Relaxed structures from a DFT study of a neutral C atom on Si's site in clean Si(001)-2×1, with its top two layers of Ge

They can include metastable forms and reference structures, such as a clean host or a free molecule. Learned potentials proposed many of the starting structures, and made any amorphous part.

A slab (CGe32H32Si191), relaxed in r2SCAN+rVV10 with the first 64 atoms held:
256
Lattice="15.3748 0 0 0 15.3748 0 0 0 32.5" pbc="T T F"
H 1.133 1.922 6
H 2.711 1.922 6
H 4.977 1.922 6
H 6.554 1.922 6
H 8.82 1.922 6
H 10.398 1.922 6
H 12.664 1.922 6
H 14.242 1.922 6
H 1.133 5.766 6
H 2.711 5.766 6
H 4.977 5.766 6
H 6.554 5.766 6
H 8.82 5.766 6
H 10.398 5.766 6
H 12.664 5.766 6
H 14.242 5.766 6
H 1.133 9.609 6
H 2.711 9.609 6
H 4.977 9.609 6
H 6.554 9.609 6
H 8.82 9.609 6
H 10.398 9.609 6
H 12.664 9.609 6
H 14.242 9.609 6
H 1.133 13.453 6
H 2.711 13.453 6
H 4.977 13.453 6
H 6.554 13.453 6
H 8.82 13.453 6
H 10.398 13.453 6
H 12.664 13.453 6
H 14.242 13.453 6
Si 0 1.922 6.968
Si 3.844 1.922 6.968
Si 7.687 1.922 6.968
Si 11.531 1.922 6.968
Si 0 5.766 6.968
Si 3.844 5.766 6.968
Si 7.687 5.766 6.968
Si 11.531 5.766 6.968
Si 0 9.609 6.968
Si 3.844 9.609 6.968
Si 7.687 9.609 6.968
Si 11.531 9.609 6.968
Si 0 13.453 6.968
Si 3.844 13.453 6.968
Si 7.687 13.453 6.968
Si 11.531 13.453 6.968
Si 0 0 8.327
Si 3.844 0 8.327
Si 7.687 0 8.327
Si 11.531 0 8.327
Si 0 3.844 8.327
Si 3.844 3.844 8.327
Si 7.687 3.844 8.327
Si 11.531 3.844 8.327
Si 0 7.687 8.327
Si 3.844 7.687 8.327
Si 7.687 7.687 8.327
Si 11.531 7.687 8.327
Si 0 11.531 8.327
Si 3.844 11.531 8.327
Si 7.687 11.531 8.327
Si 11.531 11.531 8.327
Si 1.925 0.008 9.687
Si 5.764 0.002 9.685
Si 9.61 0.002 9.68
Si 13.449 0.007 9.691
Si 1.924 3.846 9.682
Si 5.766 3.845 9.684
Si 9.609 3.845 9.679
Si 13.451 3.845 9.687
Si 1.923 7.686 9.682
Si 5.766 7.686 9.684
Si 9.609 7.686 9.679
Si 13.451 7.686 9.687
Si 1.926 11.523 9.687
Si 5.765 11.529 9.684
Si 9.61 11.529 9.68
Si 13.449 11.523 9.691
Si 5.765 1.925 11.044
Si 9.609 1.925 11.035
Si 1.926 5.766 11.039
Si 5.768 5.766 11.044
Si 9.607 5.766 11.035
Si 13.449 5.766 11.047
Si 5.765 9.606 11.044
Si 9.609 9.606 11.035
Si 1.922 13.453 11.032
Si 5.765 13.453 11.039
Si 9.61 13.453 11.03
Si 13.453 13.453 11.04
Si 1.933 1.934 11.051
Si 13.441 1.933 11.058
Si 1.934 9.597 11.051
Si 13.441 9.598 11.059
Si 0.004 1.927 12.397
Si 3.858 1.946 12.422
Si 7.692 1.922 12.391
Si 11.507 1.944 12.421
Si 0.004 5.765 12.393
Si 3.846 5.766 12.402
Si 7.693 5.766 12.399
Si 11.519 5.766 12.402
Si 0.005 9.603 12.397
Si 3.858 9.586 12.422
Si 7.693 9.609 12.391
Si 11.507 9.587 12.422
Si 0.005 13.452 12.392
Si 3.839 13.452 12.391
Si 7.693 13.453 12.388
Si 11.526 13.453 12.391
Si 0.01 0.001 13.747
Si 3.84 0.002 13.747
Si 7.699 -0.001 13.743
Si 11.523 0.002 13.747
Si 0.005 11.528 13.746
Si 3.835 11.528 13.748
Si 7.694 11.532 13.743
Si 11.518 11.529 13.748
Si 0.003 3.849 13.753
Si 7.692 3.84 13.751
Si 3.869 3.877 13.797
Si 11.486 3.875 13.795
Si 0.009 7.682 13.754
Si 3.875 7.656 13.798
Si 7.698 7.691 13.751
Si 11.491 7.656 13.795
Si 1.925 0.002 15.118
Si 5.77 0.001 15.08
Si 9.612 0 15.118
Si 13.454 0.002 15.085
Si 1.923 3.848 15.122
Si 13.442 3.849 15.091
Si 1.93 7.683 15.123
Si 13.449 7.682 15.092
Si 1.919 11.528 15.118
Si 5.765 11.53 15.082
Si 9.605 11.531 15.118
Si 13.449 11.528 15.085
Si 5.816 3.895 15.156
Si 9.552 3.888 15.186
Si 5.824 7.641 15.156
Si 9.559 7.643 15.187
Si 5.771 1.925 16.424
Si 13.449 1.924 16.435
Si 13.403 5.765 16.44
Si 5.776 9.608 16.429
Si 13.451 9.607 16.436
Si 5.764 13.453 16.425
Si 13.452 13.452 16.429
Si 1.923 1.923 16.481
Si 9.605 1.924 16.476
Si 1.96 5.765 16.482
Si 1.924 9.607 16.482
Si 9.607 9.607 16.477
Si 1.921 13.452 16.476
Si 9.609 13.453 16.477
Si 6.039 5.769 16.625
Si 9.334 5.766 16.661
Si 3.873 1.931 17.806
Si 11.551 1.931 17.814
Si 15.349 1.92 17.813
Si 7.662 2.015 17.798
Si 3.954 5.765 17.804
C 7.664 5.768 17.791
Si 11.459 5.762 17.812
Si 15.345 5.765 17.804
Si 7.669 9.515 17.805
Si 3.875 9.606 17.808
Si 11.553 9.604 17.816
Si 15.35 9.604 17.814
Si 11.557 13.449 17.809
Si 3.867 13.451 17.805
Si 7.66 13.456 17.799
Si 15.349 13.454 17.807
Si 7.668 4.131 18.941
Si 7.653 7.402 18.958
Si 7.633 0.044 19.144
Si 7.668 11.493 19.142
Si 3.867 0.003 19.152
Si 11.556 0 19.158
Si 15.349 3.848 19.159
Si 3.894 3.855 19.164
Si 11.58 3.854 19.174
Si 3.867 7.678 19.155
Si 11.557 7.676 19.165
Si 15.323 7.678 19.168
Si 3.898 11.53 19.162
Si 11.586 11.53 19.171
Si 15.352 11.532 19.16
Si 15.321 15.37 19.169
Si 1.91 0.001 20.438
Si 9.586 0.005 20.422
Si 1.933 3.853 20.44
Si 9.562 3.912 20.351
Si 9.553 7.628 20.365
Si 1.909 7.68 20.439
Si 1.937 11.533 20.438
Si 9.617 11.536 20.433
Si 5.843 3.909 20.5
Si 5.798 7.622 20.5
Si 5.751 0.008 20.575
Si 13.478 3.847 20.599
Si 13.435 7.676 20.599
Si 5.8 11.526 20.577
Si 13.481 11.53 20.602
Si 13.431 15.37 20.6
Si 9.55 1.971 21.677
Si 9.558 9.573 21.695
Si 1.911 1.926 21.761
Si 1.922 5.767 21.783
Si 9.619 5.765 21.773
Si 1.916 9.606 21.759
Si 1.93 13.455 21.772
Si 9.606 13.463 21.773
Si 5.8 1.966 21.892
Si 5.801 9.564 21.89
Si 5.778 13.455 21.949
Si 13.447 1.921 21.968
Si 5.765 5.764 21.953
Si 13.459 5.761 21.987
Si 13.458 9.6 21.968
Si 13.463 13.45 21.986
Ge 3.814 2.077 23.248
Ge 11.415 2.057 23.221
Ge 3.819 9.702 23.243
Ge 11.435 9.693 23.235
Ge 0.052 1.791 23.314
Ge 7.739 1.812 23.27
Ge 3.802 5.617 23.312
Ge 11.481 5.598 23.326
Ge 0.061 5.903 23.332
Ge 7.738 5.907 23.302
Ge 0.059 9.474 23.318
Ge 7.737 9.468 23.281
Ge 3.813 13.307 23.296
Ge 11.481 13.298 23.325
Ge 0.074 13.592 23.327
Ge 7.735 13.598 23.313
Ge 2.927 0.009 24.11
Ge 8.658 3.855 24.141
Ge 2.889 7.675 24.138
Ge 10.54 7.653 24.133
Ge 1 11.526 24.141
Ge 8.646 11.529 24.113
Ge 10.528 15.362 24.101
Ge 0.984 3.842 24.151
Ge 11.004 11.465 24.947
Ge 0.566 0.014 24.996
Ge 8.18 0.032 24.97
Ge 3.359 3.819 24.984
Ge 11.023 3.79 24.988
Ge 0.528 7.695 25.011
Ge 8.178 7.695 24.988
Ge 3.388 11.491 24.954

A slab (CGe32H32Si191), relaxed in r2SCAN+rVV10 with the first 64 atoms held:
256
Lattice="15.3748 0 0 0 15.3748 0 0 0 32.5" pbc="T T F"
H 1.133 1.922 6
H 2.711 1.922 6
H 4.977 1.922 6
H 6.554 1.922 6
H 8.82 1.922 6
H 10.398 1.922 6
H 12.664 1.922 6
H 14.242 1.922 6
H 1.133 5.766 6
H 2.711 5.766 6
H 4.977 5.766 6
H 6.554 5.766 6
H 8.82 5.766 6
H 10.398 5.766 6
H 12.664 5.766 6
H 14.242 5.766 6
H 1.133 9.609 6
H 2.711 9.609 6
H 4.977 9.609 6
H 6.554 9.609 6
H 8.82 9.609 6
H 10.398 9.609 6
H 12.664 9.609 6
H 14.242 9.609 6
H 1.133 13.453 6
H 2.711 13.453 6
H 4.977 13.453 6
H 6.554 13.453 6
H 8.82 13.453 6
H 10.398 13.453 6
H 12.664 13.453 6
H 14.242 13.453 6
Si 0 1.922 6.968
Si 3.844 1.922 6.968
Si 7.687 1.922 6.968
Si 11.531 1.922 6.968
Si 0 5.766 6.968
Si 3.844 5.766 6.968
Si 7.687 5.766 6.968
Si 11.531 5.766 6.968
Si 0 9.609 6.968
Si 3.844 9.609 6.968
Si 7.687 9.609 6.968
Si 11.531 9.609 6.968
Si 0 13.453 6.968
Si 3.844 13.453 6.968
Si 7.687 13.453 6.968
Si 11.531 13.453 6.968
Si 0 0 8.327
Si 3.844 0 8.327
Si 7.687 0 8.327
Si 11.531 0 8.327
Si 0 3.844 8.327
Si 3.844 3.844 8.327
Si 7.687 3.844 8.327
Si 11.531 3.844 8.327
Si 0 7.687 8.327
Si 3.844 7.687 8.327
Si 7.687 7.687 8.327
Si 11.531 7.687 8.327
Si 0 11.531 8.327
Si 3.844 11.531 8.327
Si 7.687 11.531 8.327
Si 11.531 11.531 8.327
Si 1.922 0 9.676
Si 5.768 0 9.682
Si 9.607 0 9.677
Si 13.453 0 9.681
Si 1.922 3.843 9.675
Si 13.453 3.843 9.679
Si 5.784 3.874 9.707
Si 9.591 3.874 9.703
Si 1.922 7.687 9.673
Si 5.763 7.687 9.681
Si 9.612 7.687 9.676
Si 13.453 7.687 9.678
Si 1.922 11.531 9.674
Si 5.784 11.501 9.707
Si 9.591 11.501 9.703
Si 13.453 11.532 9.679
Si 1.923 1.923 11.027
Si 5.769 1.931 11.032
Si 9.606 1.931 11.023
Si 13.451 1.923 11.036
Si 1.924 5.767 11.023
Si 13.452 5.766 11.031
Si 1.924 9.608 11.023
Si 13.452 9.608 11.031
Si 5.769 13.444 11.032
Si 9.606 13.444 11.023
Si 1.923 13.452 11.027
Si 13.451 13.452 11.036
Si 5.81 5.813 11.093
Si 9.564 5.814 11.084
Si 5.81 9.561 11.093
Si 9.564 9.561 11.084
Si 0.005 1.922 12.383
Si 3.842 1.925 12.382
Si 11.522 1.925 12.382
Si 7.693 1.968 12.38
Si 0.005 5.765 12.378
Si 3.844 5.772 12.375
Si 11.522 5.771 12.374
Si 0.005 9.609 12.378
Si 3.844 9.603 12.375
Si 11.522 9.604 12.374
Si 7.693 13.406 12.38
Si 0.005 13.452 12.383
Si 3.842 13.45 12.382
Si 11.522 13.45 12.382
Si 7.692 6.036 12.562
Si 7.692 9.338 12.562
Si 0.006 0 13.735
Si 3.836 0 13.733
Si 7.693 0 13.722
Si 11.517 0.001 13.733
Si 0.011 3.845 13.735
Si 3.846 3.85 13.732
Si 7.698 3.936 13.731
Si 11.518 3.85 13.733
Si 0.006 7.687 13.73
Si 3.931 7.688 13.726
C 7.691 7.687 13.716
Si 11.429 7.688 13.723
Si 7.698 11.438 13.731
Si 0.011 11.529 13.735
Si 3.846 11.525 13.732
Si 11.518 11.525 13.733
Si 6.045 7.687 14.866
Si 9.326 7.688 14.892
Si 1.92 0 15.104
Si 5.769 0 15.065
Si 9.599 0 15.1
Si 13.448 0 15.069
Si 1.93 3.846 15.101
Si 5.778 3.846 15.07
Si 9.602 3.846 15.103
Si 13.451 3.846 15.066
Si 1.965 7.687 15.088
Si 13.405 7.687 15.054
Si 1.93 11.528 15.101
Si 5.778 11.529 15.07
Si 9.602 11.529 15.103
Si 13.451 11.528 15.066
Si 5.824 5.816 16.337
Si 5.824 9.558 16.337
Si 5.772 1.921 16.413
Si 13.45 1.924 16.414
Si 9.547 5.817 16.382
Si 13.444 5.774 16.406
Si 9.547 9.558 16.382
Si 13.444 9.601 16.406
Si 5.772 13.454 16.412
Si 13.45 13.451 16.414
Si 1.925 1.924 16.463
Si 9.602 1.922 16.461
Si 1.93 5.774 16.454
Si 1.93 9.601 16.454
Si 1.925 13.451 16.463
Si 9.602 13.453 16.461
Si 3.908 5.804 17.736
Si 11.513 5.804 17.735
Si 3.908 9.57 17.737
Si 11.513 9.57 17.735
Si 3.875 1.921 17.789
Si 7.662 1.923 17.8
Si 11.549 1.921 17.788
Si 15.35 1.927 17.791
Si 7.66 5.762 17.788
Si 15.349 5.772 17.782
Si 7.66 9.614 17.788
Si 15.349 9.603 17.782
Si 15.35 13.449 17.791
Si 3.876 13.453 17.788
Si 7.662 13.452 17.8
Si 11.549 13.453 17.788
Si 11.578 0 19.15
Si 15.351 0 19.14
Si 3.892 3.87 19.104
Si 11.529 3.87 19.103
Si 15.323 3.853 19.142
Si 3.906 7.687 19.142
Si 7.662 7.687 19.139
Si 11.57 7.687 19.139
Si 15.351 7.688 19.141
Si 3.893 11.505 19.104
Si 11.529 11.504 19.103
Si 15.323 11.523 19.142
Si 3.902 0 19.15
Si 7.663 0 19.151
Si 7.634 3.846 19.155
Si 7.634 11.529 19.155
Si 1.938 0 20.418
Si 9.622 0 20.432
Si 9.596 3.849 20.424
Si 1.927 3.861 20.394
Si 1.94 7.688 20.417
Si 9.616 7.687 20.426
Si 1.927 11.515 20.394
Si 9.596 11.526 20.424
Si 13.412 3.86 20.549
Si 13.412 11.514 20.549
Si 5.788 0 20.587
Si 13.472 0 20.573
Si 5.74 3.849 20.579
Si 5.791 7.688 20.582
Si 13.468 7.687 20.568
Si 5.74 11.526 20.579
Si 1.934 1.936 21.731
Si 1.927 5.767 21.75
Si 1.927 9.609 21.749
Si 1.934 13.44 21.732
Si 9.612 1.926 21.757
Si 9.607 5.767 21.761
Si 9.607 9.607 21.761
Si 9.611 13.448 21.758
Si 13.442 1.934 21.933
Si 13.446 5.767 21.947
Si 13.446 9.607 21.947
Si 13.442 13.44 21.933
Si 5.764 1.926 21.96
Si 5.766 5.767 21.963
Si 5.766 9.608 21.963
Si 5.764 13.449 21.96
Ge 3.783 1.792 23.295
Ge 11.48 1.791 23.296
Ge 0.056 2.069 23.261
Ge 7.745 2.06 23.299
Ge 0.052 5.626 23.283
Ge 7.742 5.63 23.306
Ge 3.785 5.901 23.301
Ge 11.475 5.902 23.299
Ge 3.785 9.474 23.302
Ge 11.476 9.473 23.3
Ge 0.054 9.744 23.281
Ge 7.743 9.743 23.306
Ge 0.055 13.301 23.262
Ge 7.744 13.313 23.299
Ge 3.782 13.583 23.294
Ge 11.48 13.584 23.296
Ge 8.662 -0.001 24.132
Ge 2.863 3.846 24.136
Ge 10.561 3.845 24.139
Ge 0.966 7.685 24.123
Ge 8.661 7.687 24.143
Ge 2.862 11.529 24.136
Ge 10.561 11.53 24.139
Ge 0.959 15.372 24.09
Ge 3.309 0 24.97
Ge 11.029 0 24.98
Ge 0.493 3.838 24.974
Ge 8.196 3.842 24.993
Ge 3.325 7.687 24.986
Ge 11.028 7.687 24.99
Ge 0.492 11.532 24.974
Ge 8.196 11.531 24.993

A slab (CGe32H32Si191), relaxed in r2SCAN+rVV10 with the first 64 atoms held:
256
Lattice="15.3748 0 0 0 15.3748 0 0 0 32.5" pbc="T T F"
H 1.133 1.922 6
H 2.711 1.922 6
H 4.977 1.922 6
H 6.554 1.922 6
H 8.82 1.922 6
H 10.398 1.922 6
H 12.664 1.922 6
H 14.242 1.922 6
H 1.133 5.766 6
H 2.711 5.766 6
H 4.977 5.766 6
H 6.554 5.766 6
H 8.82 5.766 6
H 10.398 5.766 6
H 12.664 5.766 6
H 14.242 5.766 6
H 1.133 9.609 6
H 2.711 9.609 6
H 4.977 9.609 6
H 6.554 9.609 6
H 8.82 9.609 6
H 10.398 9.609 6
H 12.664 9.609 6
H 14.242 9.609 6
H 1.133 13.453 6
H 2.711 13.453 6
H 4.977 13.453 6
H 6.554 13.453 6
H 8.82 13.453 6
H 10.398 13.453 6
H 12.664 13.453 6
H 14.242 13.453 6
Si 0 1.922 6.968
Si 3.844 1.922 6.968
Si 7.687 1.922 6.968
Si 11.531 1.922 6.968
Si 0 5.766 6.968
Si 3.844 5.766 6.968
Si 7.687 5.766 6.968
Si 11.531 5.766 6.968
Si 0 9.609 6.968
Si 3.844 9.609 6.968
Si 7.687 9.609 6.968
Si 11.531 9.609 6.968
Si 0 13.453 6.968
Si 3.844 13.453 6.968
Si 7.687 13.453 6.968
Si 11.531 13.453 6.968
Si 0 0 8.327
Si 3.844 0 8.327
Si 7.687 0 8.327
Si 11.531 0 8.327
Si 0 3.844 8.327
Si 3.844 3.844 8.327
Si 7.687 3.844 8.327
Si 11.531 3.844 8.327
Si 0 7.687 8.327
Si 3.844 7.687 8.327
Si 7.687 7.687 8.327
Si 11.531 7.687 8.327
Si 0 11.531 8.327
Si 3.844 11.531 8.327
Si 7.687 11.531 8.327
Si 11.531 11.531 8.327
Si 1.922 0 9.676
Si 5.768 0 9.682
Si 9.607 0 9.677
Si 13.453 0 9.681
Si 1.922 3.843 9.674
Si 13.453 3.843 9.679
Si 5.784 3.874 9.707
Si 9.591 3.874 9.703
Si 1.922 7.687 9.673
Si 5.763 7.687 9.681
Si 9.611 7.687 9.676
Si 13.453 7.687 9.678
Si 1.922 11.531 9.675
Si 5.784 11.501 9.707
Si 9.591 11.501 9.703
Si 13.453 11.532 9.679
Si 1.924 1.923 11.027
Si 5.769 1.931 11.032
Si 9.606 1.931 11.023
Si 13.451 1.923 11.036
Si 1.924 5.767 11.023
Si 13.452 5.766 11.031
Si 1.924 9.608 11.023
Si 13.452 9.609 11.031
Si 5.769 13.444 11.032
Si 9.606 13.444 11.023
Si 1.924 13.452 11.027
Si 13.451 13.452 11.036
Si 5.81 5.813 11.093
Si 9.564 5.814 11.085
Si 5.81 9.561 11.093
Si 9.564 9.561 11.085
Si 0.005 1.922 12.383
Si 3.842 1.925 12.382
Si 11.522 1.925 12.382
Si 7.693 1.967 12.38
Si 0.005 5.765 12.378
Si 3.844 5.772 12.375
Si 11.522 5.771 12.374
Si 0.006 9.609 12.378
Si 3.844 9.604 12.375
Si 11.522 9.604 12.374
Si 3.842 13.45 12.382
Si 7.693 13.407 12.38
Si 11.522 13.45 12.382
Si 0.005 13.452 12.383
Si 7.692 6.036 12.563
Si 7.692 9.338 12.563
Si 0.011 0 13.736
Si 3.841 0 13.733
Si 7.698 0 13.723
Si 11.523 0 13.733
Si 0.006 3.845 13.734
Si 3.841 3.85 13.733
Si 7.693 3.935 13.73
Si 11.512 3.85 13.733
Si 0.011 7.687 13.73
Si 3.935 7.688 13.725
C 7.694 7.687 13.716
Si 11.433 7.688 13.723
Si 7.693 11.439 13.73
Si 0.006 11.529 13.734
Si 3.841 11.525 13.733
Si 11.512 11.525 13.733
Si 6.049 7.687 14.867
Si 9.332 7.687 14.891
Si 1.928 0 15.104
Si 5.774 0 15.065
Si 9.607 0 15.1
Si 13.454 0 15.07
Si 1.923 3.846 15.101
Si 5.773 3.846 15.07
Si 9.595 3.845 15.103
Si 13.445 3.846 15.066
Si 1.972 7.687 15.088
Si 13.411 7.687 15.055
Si 1.923 11.529 15.101
Si 5.773 11.529 15.07
Si 9.595 11.529 15.103
Si 13.445 11.529 15.066
Si 5.824 5.815 16.337
Si 5.824 9.56 16.337
Si 5.772 1.921 16.413
Si 13.45 1.924 16.414
Si 9.548 5.817 16.381
Si 13.445 5.773 16.406
Si 9.548 9.558 16.382
Si 13.445 9.601 16.406
Si 5.772 13.454 16.413
Si 13.45 13.451 16.414
Si 1.925 1.924 16.463
Si 9.602 1.921 16.461
Si 1.93 5.774 16.454
Si 1.93 9.601 16.454
Si 1.925 13.451 16.463
Si 9.602 13.453 16.461
Si 3.909 5.798 17.735
Si 11.514 5.799 17.734
Si 3.909 9.576 17.736
Si 11.514 9.575 17.734
Si 3.875 1.926 17.789
Si 7.662 1.918 17.8
Si 11.549 1.926 17.788
Si 15.35 1.922 17.791
Si 7.662 5.766 17.787
Si 15.35 5.777 17.781
Si 7.662 9.609 17.788
Si 15.35 9.599 17.782
Si 3.875 13.448 17.789
Si 11.549 13.448 17.788
Si 7.662 13.457 17.799
Si 15.35 13.453 17.791
Si 3.873 0 19.141
Si 11.55 0 19.14
Si 7.663 3.846 19.144
Si 3.921 3.87 19.115
Si 11.557 3.871 19.113
Si 15.352 3.852 19.132
Si 3.879 7.687 19.13
Si 7.635 7.687 19.149
Si 11.543 7.687 19.129
Si 3.921 11.504 19.115
Si 7.663 11.529 19.144
Si 11.557 11.503 19.113
Si 15.352 11.523 19.133
Si 7.635 0 19.161
Si 15.323 0 19.15
Si 15.323 7.687 19.151
Si 1.914 0.001 20.419
Si 9.599 0 20.432
Si 9.62 3.849 20.424
Si 1.951 3.862 20.396
Si 1.919 7.688 20.414
Si 9.594 7.688 20.427
Si 1.951 11.515 20.396
Si 9.62 11.526 20.424
Si 13.459 3.861 20.549
Si 13.459 11.514 20.549
Si 5.742 -0.001 20.587
Si 13.425 -0.001 20.573
Si 5.789 3.849 20.579
Si 5.745 7.687 20.581
Si 13.421 7.687 20.568
Si 5.789 11.526 20.579
Si 1.935 1.936 21.732
Si 1.929 5.769 21.748
Si 1.929 9.608 21.748
Si 1.936 13.441 21.733
Si 9.612 1.926 21.757
Si 9.608 5.767 21.762
Si 9.607 9.608 21.761
Si 9.612 13.449 21.758
Si 13.441 1.935 21.932
Si 13.446 5.767 21.947
Si 13.446 9.607 21.947
Si 13.441 13.439 21.932
Si 5.764 1.926 21.959
Si 5.766 5.767 21.962
Si 5.766 9.607 21.962
Si 5.764 13.448 21.959
Ge 0.054 1.8 23.258
Ge 7.744 1.79 23.298
Ge 3.784 2.059 23.296
Ge 11.479 2.061 23.297
Ge 3.787 5.63 23.302
Ge 11.477 5.63 23.301
Ge 0.055 5.9 23.281
Ge 7.743 5.901 23.306
Ge 0.054 9.471 23.281
Ge 7.743 9.473 23.305
Ge 3.786 9.742 23.3
Ge 11.476 9.743 23.299
Ge 3.785 13.312 23.298
Ge 11.48 13.312 23.298
Ge 0.055 13.572 23.258
Ge 7.745 13.583 23.298
Ge 10.568 -0.001 24.13
Ge 0.97 3.845 24.124
Ge 8.662 3.844 24.142
Ge 2.864 7.686 24.135
Ge 10.561 7.686 24.14
Ge 0.97 11.527 24.124
Ge 8.662 11.529 24.142
Ge 2.858 15.373 24.115
Ge 0.487 -0.001 24.936
Ge 8.202 0 24.981
Ge 3.33 3.842 24.988
Ge 11.029 3.843 24.99
Ge 0.495 7.686 24.973
Ge 8.197 7.687 24.994
Ge 3.33 11.528 24.988
Ge 11.029 11.528 24.99
